Relaxed structures: P4/mmm TiAl(101) on Pna21 ZnGeN2(010)

2 cells of TiAl(101) on 1 of ZnGeN2(010), with [10-1] along [001]; the film is strained by +5.0% and −3.1% in the plane and +0.1% along its normal. The learned potential PET-MAD placed the film on the substrate, for up to three pairs of terminations. DFT then relaxed up to 6 Å on each side of the interface, with the rest of the substrate held and the rest of the film rigid, and the same atoms of each slab alone.

The interface (10 Al, 12 Ge, 24 N, 10 Ti and 12 Zn atoms), relaxed in r2SCAN+rVV10:
68
Lattice="5.1819 0 0 0 5.4392 0 0 0 43.2" pbc="T T F"
N 3.163 2.27 7.05
N 0.75 0.405 7.333
Zn 5.032 2.155 7.356
Ge 2.498 0.713 7.496
Zn 2.579 3.211 8.746
N 3.332 5.062 8.704
Ge 0.012 5.018 8.801
N 0.553 3.254 8.907
N 0.553 0.531 10.326
Ge 5.174 2.307 10.425
Zn 2.589 0.462 10.465
N 3.313 2.367 10.504
N 0.731 3.08 11.93
Ge 2.591 3.138 12.025
Zn 0.004 4.986 12.018
N 3.152 4.909 12.121
N 3.152 2.189 13.53
Ge 2.591 0.418 13.627
Zn 0.004 2.267 13.634
N 0.731 0.36 13.722
N 3.322 5.079 15.139
Zn 2.595 3.172 15.227
Ge 0 5.021 15.235
N 0.561 3.25 15.331
N 0.561 0.53 16.74
Zn 2.595 0.453 16.844
Ge 0 2.301 16.836
N 3.322 2.36 16.932
N 0.731 3.08 18.349
Ge 2.591 3.138 18.445
Zn 0.004 4.986 18.437
N 3.152 4.909 18.541
N 3.152 2.189 19.95
Zn 0.002 2.265 20.044
N 0.735 0.363 20.14
Ge 2.595 0.419 20.051
Zn 2.597 3.183 21.625
Ge 0.004 5.018 21.643
N 3.327 5.083 21.57
N 0.572 3.253 21.732
N 0.579 0.534 23.151
Ge 0.018 2.307 23.235
Zn 2.609 0.419 23.318
N 3.347 2.337 23.276
N 0.774 3.139 24.699
Ge 2.655 3.033 24.843
Zn 5.157 5.05 24.802
N 3.113 4.938 25.065
Al 0.657 2.877 26.665
Ti 3.469 4.353 26.875
Ti 3.313 1.57 26.974
Al 0.734 0.235 27.119
Al 4.346 0.211 29.249
Ti 1.764 1.573 29.233
Al 4.373 2.92 29.196
Ti 1.738 4.266 29.193
Al 2.775 0.202 31.52
Ti 0.184 1.561 31.52
Al 2.775 2.921 31.52
Ti 0.184 4.281 31.52
Al 1.159 0.202 33.833
Ti 3.752 1.56 33.807
Al 1.159 2.921 33.833
Ti 3.752 4.28 33.807
Ti 2.128 1.561 36.075
Ti 2.128 4.28 36.075
Al 4.749 0.199 36.189
Al 4.749 2.918 36.189

The slab of Pna21 ZnGeN2(010) alone (12 Ge, 24 N and 12 Zn atoms), relaxed in r2SCAN+rVV10:
48
Lattice="5.1819 0 0 0 5.4392 0 0 0 32" pbc="T T F"
N 3.163 2.27 7.014
N 0.75 0.405 7.296
Zn 5.032 2.155 7.32
Ge 2.498 0.713 7.46
Zn 2.579 3.211 8.71
N 3.332 5.062 8.667
Ge 0.012 5.018 8.765
N 0.553 3.254 8.87
N 0.553 0.531 10.29
Zn 2.589 0.462 10.429
Ge 5.174 2.307 10.389
N 3.313 2.367 10.467
N 0.731 3.08 11.893
Ge 2.591 3.138 11.988
Zn 0.004 4.986 11.981
N 3.152 4.909 12.085
N 3.152 2.189 13.493
Ge 2.591 0.418 13.59
Zn 0.004 2.267 13.597
N 0.731 0.36 13.685
N 3.322 5.079 15.103
Zn 2.595 3.172 15.191
Ge 0 5.021 15.198
N 0.561 3.25 15.295
N 0.561 0.53 16.703
Zn 2.595 0.453 16.807
Ge 0 2.301 16.8
N 3.322 2.36 16.895
N 0.731 3.08 18.313
Ge 2.591 3.138 18.408
Zn 0.004 4.986 18.401
N 3.152 4.909 18.505
N 3.152 2.189 19.913
Ge 2.591 0.417 20.014
Zn 0.003 2.267 20.012
N 0.731 0.365 20.101
N 3.317 5.087 21.53
Zn 2.59 3.181 21.581
Ge 5.178 5.025 21.61
N 0.555 3.251 21.7
N 0.564 0.539 23.122
Ge 0.013 2.303 23.232
Zn 2.583 0.491 23.292
N 3.332 2.347 23.322
Ge 2.5 3.43 24.555
N 0.749 3.132 24.695
Zn 5.034 4.89 24.683
N 3.156 4.999 24.987

The strained slab of P4/mmm TiAl(101) alone (10 Al and 10 Ti atoms), relaxed in r2SCAN+rVV10:
20
Lattice="5.1819 0 0 0 5.4392 0 0 0 22.4" pbc="T T F"
Al 0.81 0.198 6.527
Al 0.81 2.917 6.527
Ti 3.417 1.557 6.657
Ti 3.417 4.277 6.657
Al 4.428 0.198 8.886
Ti 1.822 1.558 8.909
Al 4.428 2.918 8.886
Ti 1.822 4.278 8.909
Al 2.836 0.199 11.198
Ti 0.245 1.559 11.198
Al 2.836 2.919 11.198
Ti 0.245 4.279 11.198
Al 1.221 0.199 13.511
Ti 3.813 1.558 13.485
Al 1.221 2.919 13.511
Ti 3.813 4.277 13.485
Ti 2.19 1.558 15.753
Ti 2.19 4.278 15.753
Al 4.81 0.196 15.867
Al 4.81 2.916 15.867

The interface (10 Al, 12 Ge, 24 N, 10 Ti and 12 Zn atoms), relaxed in r2SCAN+rVV10:
68
Lattice="5.1819 0 0 0 5.4392 0 0 0 43.2" pbc="T T F"
N 0.705 3.039 7.075
N 3.161 4.91 7.327
Zn 5.066 4.74 7.394
Ge 2.374 3.295 7.484
N 3.169 2.18 8.699
Ge 2.58 0.425 8.804
Zn 5.179 2.222 8.755
N 0.723 0.347 8.909
N 3.314 5.092 10.333
Ge 5.177 5.018 10.44
N 0.551 3.241 10.513
Zn 2.585 3.19 10.461
N 0.561 0.53 11.932
Zn 2.595 0.453 12.036
Ge 0 2.301 12.028
N 3.322 2.36 12.123
N 0.731 3.08 13.541
Ge 2.591 3.138 13.637
Zn 0.004 4.986 13.629
N 3.152 4.909 13.733
N 3.152 2.189 15.142
Ge 2.591 0.418 15.238
Zn 0.004 2.267 15.245
N 0.731 0.36 15.333
Zn 2.595 3.172 16.839
Ge 0 5.021 16.846
N 3.322 5.079 16.751
N 0.561 3.25 16.943
N 0.561 0.53 18.352
Ge 0 2.301 18.448
Zn 2.595 0.453 18.455
N 3.322 2.36 18.543
N 0.731 3.08 19.961
Zn 0.003 4.983 20.048
Ge 2.59 3.137 20.062
N 3.152 4.908 20.142
Ge 2.585 0.425 21.634
N 3.149 2.195 21.575
N 0.729 0.37 21.748
Zn 5.178 2.263 21.651
N 3.324 5.079 23.137
Zn 2.619 3.164 23.331
N 0.587 3.262 23.301
Ge 0.002 5.023 23.257
N 0.525 0.529 24.775
Zn 2.614 0.479 24.778
Ge 0.098 2.391 24.878
N 3.389 2.485 25.103
Ti 3.588 3.867 26.657
Al 1.005 5.431 26.718
Ti 3.615 1.308 26.99
Al 1.072 2.786 27.091
Ti 0.11 1.39 29.198
Al 2.67 2.734 29.211
Ti 5.157 4.142 29.155
Al 2.622 5.425 29.163
Al 4.23 0.026 31.486
Ti 1.639 1.386 31.486
Al 4.23 2.746 31.486
Ti 1.639 4.106 31.486
Al 0.663 0.027 33.799
Ti 3.253 1.385 33.773
Al 0.663 2.746 33.799
Ti 3.253 4.104 33.773
Ti 4.876 1.385 36.041
Ti 4.876 4.105 36.041
Al 2.256 0.024 36.155
Al 2.256 2.743 36.155

The slab of Pna21 ZnGeN2(010) alone (12 Ge, 24 N and 12 Zn atoms), relaxed in r2SCAN+rVV10:
48
Lattice="5.1819 0 0 0 5.4392 0 0 0 32" pbc="T T F"
N 0.705 3.039 7.033
N 3.161 4.91 7.286
Ge 2.374 3.295 7.442
Zn 5.066 4.74 7.352
N 3.169 2.18 8.657
Zn 5.179 2.222 8.713
Ge 2.58 0.425 8.762
N 0.723 0.347 8.868
N 3.314 5.092 10.291
Zn 2.585 3.19 10.42
Ge 5.177 5.018 10.398
N 0.551 3.241 10.471
N 0.561 0.53 11.89
Zn 2.595 0.453 11.994
Ge 0 2.301 11.986
N 3.322 2.36 12.082
N 0.731 3.08 13.5
Ge 2.591 3.138 13.595
Zn 0.004 4.986 13.588
N 3.152 4.909 13.691
N 3.152 2.189 15.1
Ge 2.591 0.418 15.196
Zn 0.004 2.267 15.204
N 0.731 0.36 15.292
N 3.322 5.079 16.709
Zn 2.595 3.172 16.797
Ge 0 5.021 16.805
N 0.561 3.25 16.901
N 0.561 0.53 18.31
Zn 2.595 0.453 18.414
Ge 0 2.301 18.406
N 3.322 2.36 18.502
N 0.731 3.08 19.919
Ge 2.593 3.136 20.02
Zn 0 4.982 20.004
N 3.151 4.907 20.104
N 3.146 2.195 21.527
Ge 2.584 0.42 21.602
Zn 5.18 2.246 21.59
N 0.723 0.345 21.701
N 3.314 5.083 23.122
Ge 5.17 5.011 23.237
Zn 2.586 3.213 23.297
N 0.576 3.257 23.333
Ge 4.967 2.148 24.573
N 0.569 0.528 24.705
Zn 2.484 0.675 24.662
N 3.288 2.391 24.962
